Relaxed structures from a DFT study of interstitial H near the interface of Si4O5N2 on Si(001)

They can include metastable forms and reference structures, such as a clean host or a free molecule. Learned potentials proposed many of the starting structures, and made any amorphous part.

A periodic cell (H13N44O108Si308, charge -1), relaxed in HSE06:
473
Lattice="11.5491 11.5491 0 -11.5491 11.5491 0 -0.5436 -0.5228 28.8671" pbc="T T T"
O -0.636 7.279 0.154
O -0.638 18.835 0.162
O -8.25 11.316 0.348
O 3.3 11.317 0.35
O -11.16 11.351 0.331
O 0.39 11.35 0.329
Si -1.252 11.416 0.521
Si 10.297 11.417 0.525
Si -2.247 3.828 0.572
O 5.15 6.029 0.617
Si -6.608 11.247 0.634
Si 4.942 11.247 0.638
Si -2.252 15.381 0.581
O 5.148 17.579 0.614
Si 2.198 3.564 0.664
Si -6.977 7.539 0.678
Si 4.574 7.538 0.68
Si 2.192 15.112 0.659
Si -6.367 14.84 0.83
Si 5.179 14.84 0.832
Si -2.075 7.442 0.996
Si 2.275 7.582 1.044
Si -2.078 18.995 1.002
Si 2.273 19.132 1.044
Si -9.706 11.35 1.142
Si 1.842 11.349 1.141
Si -1.985 13.334 1.832
Si 9.565 13.336 1.832
O -5.991 8.075 1.857
O 5.558 8.073 1.86
Si 1.798 5.52 2.046
Si -1.993 9.57 1.972
Si 9.554 9.572 1.977
Si 1.794 17.069 2.044
Si -6.067 13.009 2.137
Si 5.482 13.01 2.138
Si -6.083 16.784 2.056
Si 5.466 16.785 2.053
Si -2.167 5.512 2.226
Si -9.706 13.379 2.244
Si 1.841 13.379 2.242
Si -2.174 17.064 2.232
Si -6.014 9.664 2.302
Si 5.534 9.663 2.304
Si 1.816 9.421 2.398
Si 1.816 20.97 2.399
Si -3.968 13.266 3.271
Si 7.581 13.267 3.272
Si -0.19 1.858 3.425
Si -4.154 5.596 3.424
Si -0.148 5.553 3.438
Si -3.93 9.646 3.399
Si 7.617 9.647 3.403
Si -0.191 13.405 3.424
Si -4.158 17.147 3.43
Si -0.15 17.102 3.438
Si 3.649 5.556 3.525
Si -0.211 9.448 3.528
Si 3.648 17.105 3.522
Si -0.211 20.999 3.53
Si -7.848 13.27 3.641
Si 3.699 13.271 3.64
Si -7.859 9.563 3.753
Si 3.689 9.563 3.754
Si -4.048 7.602 4.712
Si 7.498 7.604 4.716
Si -4.051 15.192 4.745
Si 7.499 15.193 4.744
Si -0.193 7.491 4.823
Si -0.183 11.443 4.792
Si 11.365 11.445 4.793
Si -3.965 11.479 4.825
Si 7.583 11.481 4.827
Si -0.193 19.04 4.823
Si -0.17 3.699 4.872
Si 3.698 7.51 4.887
Si -7.847 15.229 4.929
Si -0.17 15.248 4.871
Si 3.702 15.23 4.927
Si 3.7 19.058 4.885
Si -7.905 11.445 5.062
Si 3.644 11.447 5.062
Si -2.141 7.524 6.144
Si -2.141 19.075 6.144
Si -2.134 3.694 6.173
Si 1.748 3.679 6.246
Si -5.905 7.549 6.191
Si 1.736 7.528 6.196
Si 5.641 7.55 6.194
Si -5.888 11.421 6.229
Si -2.069 11.437 6.197
Si 5.66 11.423 6.231
Si 9.478 11.441 6.199
Si -5.902 15.215 6.226
Si -2.134 15.242 6.171
Si 1.748 15.226 6.245
Si 5.647 15.216 6.225
Si 1.737 19.077 6.194
Si -9.88 11.432 6.261
Si 1.669 11.429 6.261
Si -2.126 5.623 7.549
Si -2.099 9.472 7.513
Si 1.711 9.47 7.542
Si 9.446 9.474 7.513
Si -2.128 17.172 7.547
Si 1.712 21.019 7.538
Si 1.725 1.776 7.62
Si -5.897 5.621 7.56
Si 1.748 5.624 7.588
Si -5.926 9.476 7.557
Si 5.618 9.477 7.558
Si -5.92 13.31 7.602
Si -2.091 13.334 7.576
Si 1.726 13.323 7.62
Si 5.629 13.312 7.604
Si 9.455 13.336 7.58
Si -5.9 17.17 7.561
Si 1.749 17.172 7.584
Si -0.192 5.629 8.934
Si 3.7 5.629 8.924
Si -7.896 9.491 8.871
Si -4.003 9.482 8.912
Si -0.188 9.479 8.909
Si 3.651 9.49 8.877
Si 7.54 9.484 8.91
Si -7.868 13.298 8.926
Si -4.006 13.298 8.946
Si 3.681 13.293 8.928
Si -0.192 17.176 8.929
Si 3.702 17.176 8.92
Si -0.188 21.031 8.903
Si -0.184 1.778 8.965
Si -4.011 5.626 8.956
Si -0.182 13.32 8.963
Si 7.54 13.305 8.954
Si -4.012 17.173 8.953
Si -0.172 -0.166 10.311
Si -4.015 3.681 10.286
Si -0.169 3.694 10.301
Si -7.885 7.593 10.254
Si -4.008 7.578 10.286
Si -0.169 7.584 10.281
Si 3.66 7.593 10.262
Si 7.533 7.578 10.281
Si -7.885 11.375 10.284
Si -4.013 11.379 10.322
Si -0.17 11.381 10.318
Si 3.658 11.373 10.294
Si 7.522 11.38 10.321
Si -7.863 15.222 10.266
Si -4.019 15.222 10.272
Si -0.168 15.239 10.294
Si 3.69 15.22 10.263
Si -0.171 19.133 10.271
Si -2.1 3.655 11.63
Si 1.774 3.662 11.644
Si -2.08 7.606 11.638
Si -5.961 7.658 11.605
Si 5.586 7.655 11.609
Si -5.941 15.224 11.62
Si -2.103 15.185 11.613
Si 1.777 15.201 11.635
Si 5.605 15.228 11.628
Si -2.083 19.153 11.625
Si 1.751 7.556 11.666
Si -9.783 11.376 11.684
Si -5.974 11.38 11.655
Si -2.084 11.38 11.691
Si 1.762 11.363 11.698
Si 5.567 11.378 11.667
Si 9.455 11.387 11.675
Si 1.751 19.106 11.651
Si -6 5.691 12.838
Si 5.542 5.683 12.833
Si -2.058 17.157 12.831
Si -2.034 5.623 12.864
Si -2.104 1.753 13.043
Si 1.757 5.587 12.977
Si -5.976 13.298 13.005
Si 5.566 13.302 13.016
Si 1.764 17.133 12.957
Si -9.744 9.459 13.076
Si -5.925 9.519 13.107
Si -2.078 9.486 13.094
Si 1.788 9.452 13.102
Si 5.608 9.515 13.119
Si 9.447 9.491 13.071
Si -9.798 13.3 13.056
Si -2.096 13.304 13.052
Si 1.749 13.298 13.058
Si -4.021 5.779 14.026
Si -4.026 17.317 14.017
Si -0.205 16.983 14.24
Si -0.191 5.485 14.296
Si 3.709 5.667 14.298
Si 3.705 17.217 14.296
Si -0.189 1.699 14.424
Si -0.15 9.354 14.448
Si -0.179 13.246 14.441
Si -4.061 13.274 14.371
Si 7.485 13.275 14.373
Si -7.862 13.356 14.422
Si 3.675 13.354 14.434
Si -0.152 20.962 14.392
Si 3.706 9.435 14.538
Si -7.83 9.453 14.517
Si -3.986 9.62 14.51
Si 7.556 9.62 14.512
Si -4.216 3.865 15.27
Si -4.219 15.41 15.271
Si -0.113 18.906 15.521
Si -3.99 7.54 15.58
Si -4.001 19.081 15.568
Si 3.602 3.798 15.725
Si 0.019 7.344 15.673
Si 3.614 15.356 15.736
Si -0.268 3.599 15.806
Si -11.736 11.308 15.797
Si -0.18 11.296 15.803
Si -7.814 11.444 15.803
Si 3.724 11.441 15.815
Si -0.262 15.16 15.825
Si 3.74 7.44 15.871
Si -7.796 7.465 15.856
Si -3.927 11.538 16.048
Si 7.614 11.538 16.052
Si -2.474 3.867 16.729
Si -2.014 7.089 16.748
Si -2.483 15.409 16.735
Si -5.935 15.995 16.773
Si 5.628 16.001 16.778
Si -2.055 18.622 16.76
Si -5.747 6.801 16.929
Si 5.794 6.797 16.917
Si 1.705 18.424 16.908
Si 1.678 4.354 17.021
Si -9.803 11.728 17.006
Si 1.739 11.745 17.024
H -9.825 13.223 16.987
H 1.723 13.247 16.996
Si 1.706 15.925 17.049
Si 1.899 6.81 17.242
Si -5.975 11.514 17.304
Si 5.566 11.524 17.309
N -2.265 5.432 17.397
N -2.253 16.973 17.409
Si -1.865 11.517 17.467
Si 9.675 11.511 17.465
O -3.25 2.76 17.751
O -3.254 14.305 17.755
O 1.253 8.098 18.16
O -6.192 10.124 18.209
O 5.349 10.139 18.217
O 1.397 19.379 18.218
O -5.511 15.5 18.318
O 6.044 15.509 18.324
H 2.796 6.363 18.417
N -1.829 7.642 18.405
O -2.099 10.249 18.449
O 9.461 10.232 18.441
N -5.91 12.899 18.417
N 5.642 12.914 18.417
N -1.796 19.186 18.398
O -1.313 1.107 18.532
O 1.958 3.63 18.491
O -5.264 6.987 18.492
O 6.311 6.979 18.474
O -1.305 12.67 18.532
O 1.984 15.286 18.544
Si -4.655 14.15 18.584
Si 6.903 14.156 18.585
Si -1.878 6.019 18.93
Si -1.859 17.564 18.942
Si -9.711 11.507 19.345
O -0.449 5.46 19.447
Si -2.174 8.952 19.41
Si 1.834 11.539 19.366
Si -2.173 20.49 19.407
Si -7.126 9.956 19.549
O -0.428 17.013 19.465
Si 1.764 8.444 19.648
O -8.133 8.68 19.564
O 3.38 8.726 19.574
Si 4.406 9.974 19.553
N -7.996 11.458 19.605
N 3.553 11.488 19.608
Si 1.811 19.93 19.672
Si -7.02 12.884 19.778
Si 4.535 12.902 19.782
N 1.038 1.482 19.949
Si -4.416 7.079 19.873
N 1.035 13.077 19.948
Si -4.417 18.622 19.865
Si -0.683 1.313 20.032
Si 1.911 3.048 19.993
N -3.758 8.681 20.019
N 7.792 8.677 20.011
N -10.364 9.994 20.033
Si -0.689 12.896 20.034
Si 1.918 14.618 20.024
N -3.082 5.934 20.121
N 1.18 10.064 20.086
O -4.15 13.865 20.086
O 7.408 13.866 20.087
N -3.068 17.488 20.125
O 1.307 7.155 20.628
N -8.082 14.08 20.559
N 3.477 14.1 20.57
O -1.185 9.069 20.744
O 1.35 18.671 20.674
O -1.176 20.576 20.738
Si 0.438 5.737 20.778
O -6.147 9.723 20.813
O 5.399 9.728 20.807
O -4.002 11.255 20.833
O 7.547 11.254 20.823
Si 0.437 17.275 20.814
O -1.401 2.483 20.903
O 1.322 4.327 20.919
H 6.131 6.847 20.911
H -5.417 6.857 20.921
O 10.607 11.535 20.907
O -0.956 11.587 20.932
O -1.414 14.071 20.894
O 1.323 15.875 20.968
Si -4.545 9.751 21.075
Si 7 9.751 21.064
Si -0.118 10.235 21.186
Si -4.514 12.748 21.223
Si 7.042 12.748 21.221
Si -0.099 21.737 21.163
N -6.192 12.728 21.328
N 5.363 12.739 21.33
Si -2.535 5.658 21.719
Si -2.541 17.211 21.729
N -0.8 5.894 22.016
N -0.805 17.445 22.031
H -8.653 12.075 22.079
H 2.896 12.086 22.08
Si -7.682 13.17 22.057
Si 3.875 13.177 22.063
O -2.904 4.164 22.213
O -2.914 15.721 22.23
Si -2.299 2.674 22.26
Si -2.305 14.231 22.261
O -3.575 13.231 22.445
O 7.98 13.223 22.446
O -3.463 6.691 22.561
O -4.254 9.267 22.607
O 7.293 9.269 22.598
O -3.467 18.247 22.562
O -11.003 10.358 22.656
O 0.499 10.39 22.692
Si -4.334 7.813 23.314
Si 7.211 7.821 23.315
O -5.92 7.425 23.374
O 5.626 7.432 23.377
O -1.399 2.441 23.574
O -7.601 13.593 23.634
O 3.954 13.595 23.641
O -1.395 13.978 23.566
H 1.294 4.796 23.699
Si -0.596 6.177 23.705
H 1.269 16.319 23.717
Si -0.6 17.724 23.721
O -0.758 7.757 24.076
Si -10.545 10.886 24.145
O -0.761 19.304 24.089
Si 0.995 10.899 24.171
H -4.479 4.384 24.34
N 0.846 5.468 24.305
O -8.323 8.085 24.347
H -4.479 15.941 24.344
N 0.843 17.015 24.313
O -1.907 5.551 24.449
O 3.222 8.087 24.353
O -9.047 11.497 24.361
O 2.501 11.5 24.365
O -1.914 17.099 24.456
O 0.035 0.539 24.604
Si -6.843 7.51 24.697
Si 4.703 7.515 24.701
O 0.048 12.109 24.659
Si -1.068 1.658 24.942
N -3.731 7.752 24.92
Si -7.969 12.594 24.904
Si 3.579 12.595 24.908
N -3.734 19.308 24.92
Si -1.079 13.216 24.95
N 0.877 9.488 25.133
N 0.88 21.035 25.122
N -4.439 4.955 25.172
N -4.44 16.51 25.176
Si -3.169 6.096 25.308
Si -3.173 17.652 25.314
O -6.941 6.027 25.382
O 4.607 6.032 25.387
Si -0.644 8.757 25.351
O -6.648 11.811 25.421
O 4.901 11.814 25.427
Si -0.642 20.31 25.359
Si -9.357 8.497 25.547
O -1.767 9.909 25.465
O 9.783 9.909 25.471
Si 2.189 8.496 25.554
O -2.351 12.463 25.614
O 9.212 12.464 25.621
N -6.181 8.617 25.835
N 5.367 8.623 25.837
O -0.533 2.759 25.985
Si 1.338 5.544 25.957
Si -4.5 8.832 26.04
Si 7.048 8.837 26.042
N -4.286 10.553 26.041
N 7.264 10.558 26.043
O -0.577 14.335 25.991
Si 1.339 17.096 25.964
O -8.505 13.511 26.125
O 3.041 13.513 26.127
Si -5.81 5.147 26.174
O 1.802 7.069 26.22
Si -5.811 16.7 26.177
O 1.805 18.621 26.217
Si -2.657 11.014 26.265
Si 8.894 11.016 26.27
O 2.47 4.469 26.387
O 2.47 16.02 26.391
O -0.658 7.906 26.72
O -8.599 9.366 26.664
O 2.949 9.364 26.673
Si -5.637 11.464 26.658
Si 5.913 11.467 26.662
O -0.651 19.466 26.732
N -6.452 15.231 26.804
N 5.096 15.23 26.805
N -2.68 6.164 26.933
N -2.678 17.725 26.936
N -0.007 5.244 26.997
Si -8.147 14.844 27.011
Si 3.401 14.845 27.014
N -0.004 16.803 27.007
Si -7.106 9.096 27.187
Si 4.444 9.098 27.191
Si -0.403 3.605 27.347
O -5.093 12.846 27.306
O 6.46 12.848 27.31
O -5.248 6.029 27.426
Si -1.091 6.506 27.418
Si -0.41 15.168 27.356
O -5.247 17.58 27.431
Si -1.09 18.064 27.426
O -4.099 8.379 27.553
O 7.447 8.384 27.556
Si -3.916 6.797 27.942
N -6.465 10.537 27.89
N 5.085 10.538 27.893
O -2.33 11.017 27.858
O 9.217 11.016 27.863
Si -5.482 14.301 27.937
Si 6.065 14.302 27.94
Si -3.917 18.352 27.946
O 0.707 2.845 28.226
O -7.184 7.896 28.247
O 0.708 14.392 28.214
O -1.68 3.578 28.302
O 4.371 7.896 28.25
O -1.67 15.154 28.334
O -4.13 3.423 28.509
O -4.122 14.965 28.498
H 1.215 7.287 28.552
H 1.214 18.84 28.553
N -8.365 14.545 28.727
N 3.181 14.546 28.729
